Relaxed structures from a DFT study of BCl3 adsorbed on fluorinated wurtzite ZnO(10-10), with 11.9 F per nm²

They can include metastable forms and reference structures, such as a clean host or a free molecule. Learned potentials proposed many of the starting structures, and made any amorphous part.

A slab (BCl3F32O48Zn64), relaxed in r2SCAN+rVV10 with the first 72 atoms held:
148
Lattice="12.9027 0 0 0 10.3924 0 0 0 34" pbc="T T F"
F 0.228 5.084 5
F 6.679 5.086 5.002
F 0.231 10.291 5
F 6.679 10.28 5.001
F 3.348 4.795 5.56
F 9.8 4.792 5.567
F 3.35 9.99 5.565
F 9.803 9.985 5.575
Zn 5.143 0.086 6.165
Zn 11.598 0.092 6.163
Zn 5.142 5.278 6.165
Zn 11.596 5.282 6.166
Zn 1.609 5.006 6.352
Zn 8.059 5.004 6.354
Zn 1.609 10.204 6.354
Zn 8.057 10.197 6.355
O 4.894 1.881 6.752
O 11.345 1.885 6.753
O 4.891 7.072 6.755
O 11.343 7.074 6.755
F 1.657 1.815 6.924
F 8.106 1.809 6.923
F 1.655 7.01 6.924
F 8.105 7.008 6.924
Zn 6.365 2.623 7.646
Zn 12.816 2.628 7.646
O 0.067 4.546 7.565
O 6.515 4.541 7.564
Zn 6.362 7.818 7.645
Zn 12.815 7.821 7.645
O 0.065 9.74 7.562
O 6.511 9.736 7.564
Zn 3.394 2.386 7.68
Zn 9.843 2.387 7.68
Zn 3.392 7.582 7.68
Zn 9.842 7.583 7.68
F 2.96 4.326 7.984
F 9.396 4.321 7.989
F 2.952 9.521 7.987
F 9.393 9.515 7.994
Zn 0.012 5.168 9.414
Zn 6.463 5.165 9.413
Zn 0.011 10.362 9.412
Zn 6.462 10.361 9.413
O 0.015 1.943 9.505
O 6.466 1.941 9.506
O 0.015 7.141 9.506
O 6.466 7.138 9.506
O 3.229 1.921 9.574
O 9.68 1.92 9.573
O 3.228 7.118 9.574
O 9.68 7.115 9.574
Zn 3.212 5.186 9.766
Zn 9.664 5.185 9.766
Zn 3.213 10.382 9.767
Zn 9.664 10.382 9.767
Zn 1.595 2.583 10.441
Zn 4.875 2.57 10.447
Zn 8.046 2.583 10.441
Zn 11.327 2.569 10.447
Zn 1.595 7.781 10.441
Zn 4.876 7.765 10.447
Zn 8.047 7.78 10.441
Zn 11.326 7.766 10.447
O 1.552 4.545 10.519
O 4.884 4.542 10.481
O 8.002 4.544 10.52
O 11.336 4.541 10.481
O 1.551 9.742 10.519
O 4.884 9.737 10.481
O 8.002 9.741 10.52
O 11.336 9.738 10.481
O 1.543 1.962 12.313
O 4.89 1.956 12.346
O 8.003 1.962 12.309
O 11.35 1.957 12.348
Zn 4.905 5.175 12.346
Zn 11.362 5.174 12.347
O 11.35 7.15 12.345
O 1.547 7.158 12.309
O 4.895 7.15 12.343
O 8.003 7.159 12.309
Zn 4.908 10.373 12.345
Zn 11.354 10.373 12.347
Zn 8.018 -0.001 12.375
Zn 1.57 5.194 12.377
Zn 8.019 5.197 12.372
Zn 1.567 10.39 12.377
Zn 9.67 2.602 13.047
Zn 3.216 7.804 13.038
Zn 9.671 7.799 13.044
Zn 3.211 2.597 13.052
O 3.238 4.534 13.206
O 9.686 4.541 13.199
O 3.24 9.74 13.202
O 9.683 9.736 13.203
O 0.013 4.538 13.333
O 6.462 4.548 13.333
O 6.46 9.748 13.339
O 0.005 9.754 13.338
Zn 0.017 2.568 13.45
Zn 6.468 2.579 13.421
Zn 0.017 7.784 13.43
Zn 6.469 7.778 13.422
F 2.915 1.732 14.83
F 9.426 1.741 14.827
F 2.961 6.935 14.81
F 9.417 6.952 14.83
Zn 3.413 4.996 15.098
Zn 9.838 5.004 15.089
Zn 3.398 10.19 15.103
Zn 9.842 10.185 15.101
Zn 6.353 0.029 15.199
Zn 12.806 0.05 15.202
Zn 6.371 5.241 15.185
Zn 12.821 5.214 15.187
O 6.525 1.947 15.267
O 0.065 1.966 15.323
O 0.073 7.132 15.272
O 6.531 7.156 15.27
F 1.653 9.555 15.787
F 1.681 4.409 15.856
F 8.116 4.42 15.873
F 8.114 9.622 15.89
O 11.317 4.496 16.045
O 11.329 9.646 16.031
O 4.892 4.499 16.063
O 4.87 9.669 16.067
Zn 1.636 7.598 16.45
Zn 1.643 2.421 16.501
Zn 8.066 2.419 16.46
Zn 8.072 7.624 16.479
Zn 11.591 7.865 16.635
Zn 5.173 2.713 16.659
Zn 11.572 2.73 16.7
Zn 5.145 7.879 16.66
F 3.412 2.17 17.24
F 3.367 7.321 17.236
F 9.784 2.192 17.262
F 9.808 7.385 17.265
F 6.703 2.543 17.826
F 0.24 7.646 17.823
F 6.686 7.725 17.825
Cl 0.266 2.637 18.317
Cl 2.093 9.899 18.9
F 12.342 9.914 18.943
B 0.513 9.386 19.487
Cl 0.372 8.377 20.893

A slab (BCl3F32O48Zn64), relaxed in r2SCAN+rVV10 with the first 72 atoms held:
148
Lattice="12.9027 0 0 0 10.3924 0 0 0 34" pbc="T T F"
F 0.228 5.084 5
F 6.679 5.086 5.002
F 0.231 10.291 5
F 6.679 10.28 5.001
F 3.348 4.795 5.56
F 9.8 4.792 5.567
F 3.35 9.99 5.565
F 9.803 9.985 5.575
Zn 5.143 0.086 6.165
Zn 11.598 0.092 6.163
Zn 5.142 5.278 6.165
Zn 11.596 5.282 6.166
Zn 1.609 5.006 6.352
Zn 8.059 5.004 6.354
Zn 1.609 10.204 6.354
Zn 8.057 10.197 6.355
O 4.894 1.881 6.752
O 11.345 1.885 6.753
O 4.891 7.072 6.755
O 11.343 7.074 6.755
F 1.657 1.815 6.924
F 8.106 1.809 6.923
F 1.655 7.01 6.924
F 8.105 7.008 6.924
Zn 6.365 2.623 7.646
Zn 12.816 2.628 7.646
O 0.067 4.546 7.565
O 6.515 4.541 7.564
Zn 6.362 7.818 7.645
Zn 12.815 7.821 7.645
O 0.065 9.74 7.562
O 6.511 9.736 7.564
Zn 3.394 2.386 7.68
Zn 9.843 2.387 7.68
Zn 3.392 7.582 7.68
Zn 9.842 7.583 7.68
F 2.96 4.326 7.984
F 9.396 4.321 7.989
F 2.952 9.521 7.987
F 9.393 9.515 7.994
Zn 0.012 5.168 9.414
Zn 6.463 5.165 9.413
Zn 0.011 10.362 9.412
Zn 6.462 10.361 9.413
O 0.015 1.943 9.505
O 6.466 1.941 9.506
O 0.015 7.141 9.506
O 6.466 7.138 9.506
O 3.229 1.921 9.574
O 9.68 1.92 9.573
O 3.228 7.118 9.574
O 9.68 7.115 9.574
Zn 3.212 5.186 9.766
Zn 9.664 5.185 9.766
Zn 3.213 10.382 9.767
Zn 9.664 10.382 9.767
Zn 1.595 2.583 10.441
Zn 4.875 2.57 10.447
Zn 8.046 2.583 10.441
Zn 11.327 2.569 10.447
Zn 1.595 7.781 10.441
Zn 4.876 7.765 10.447
Zn 8.047 7.78 10.441
Zn 11.326 7.766 10.447
O 1.552 4.545 10.519
O 4.884 4.542 10.481
O 8.002 4.544 10.52
O 11.336 4.541 10.481
O 1.551 9.742 10.519
O 4.884 9.737 10.481
O 8.002 9.741 10.52
O 11.336 9.738 10.481
Zn 4.852 0.024 12.336
O 1.573 1.97 12.332
O 7.985 1.952 12.307
O 11.331 1.952 12.344
Zn 4.94 5.183 12.326
Zn 8.082 5.233 12.343
Zn 11.361 5.185 12.335
O 1.546 7.102 12.307
O 4.955 7.158 12.325
O 8.004 7.196 12.328
O 11.316 7.152 12.319
Zn 11.345 10.375 12.349
Zn 1.57 0.008 12.38
O 4.825 1.99 12.38
Zn 1.588 5.127 12.398
Zn 7.99 10.386 12.376
Zn 9.66 2.606 13.039
Zn 3.228 7.665 13.014
Zn 9.682 7.82 13.075
O 3.241 9.623 13.143
Zn 3.159 2.66 13.227
O 6.518 4.509 13.245
O 9.699 4.541 13.21
O 3.325 4.636 13.244
O 9.653 9.758 13.222
O 12.883 4.552 13.308
O 0.002 9.693 13.281
Zn 6.446 2.55 13.402
Zn 0.003 7.723 13.408
Zn 6.461 7.857 13.407
O 6.4 9.839 13.42
Zn 0.017 2.576 13.468
F 9.28 1.759 14.823
F 9.49 6.938 14.848
F 3.017 1.428 14.869
F 1.769 3.632 14.927
F 3.249 7.215 14.944
Zn 6.572 5.323 14.955
Zn 3.276 9.852 15.029
Zn 10.009 5.005 15.085
Zn 9.781 10.232 15.117
Zn 6.371 0.153 15.238
O 12.874 1.764 15.241
Zn 3.26 5.027 15.216
Zn 0.066 5.174 15.225
O 12.834 7.134 15.239
O 6.58 7.239 15.247
Zn 12.724 10.26 15.158
O 6.473 2.084 15.336
F 8.208 4.492 15.799
F 1.57 9.404 15.822
F 8.035 9.674 15.948
O 11.445 4.41 16.048
O 5.002 5.003 16.035
O 11.215 9.643 16.077
O 4.764 9.956 16.236
Zn 1.677 2.228 16.337
F 1.742 5.509 16.416
Zn 8.134 2.54 16.47
Zn 8.069 7.63 16.484
Zn 11.673 2.608 16.629
Zn 5.297 3.154 16.623
Zn 1.475 7.472 16.613
Zn 11.489 7.828 16.595
Zn 5.21 6.847 16.782
F 3.423 2.989 16.927
F 9.851 2.183 17.24
F 9.745 7.372 17.32
B 4.589 10.298 17.528
F 0.383 2.457 17.74
F 6.806 3.026 17.797
F 6.778 7.179 17.859
F 0.045 7.755 17.868
Cl 3.432 7.493 17.96
Cl 3.007 0.391 18.173
Cl 5.983 0.013 18.584
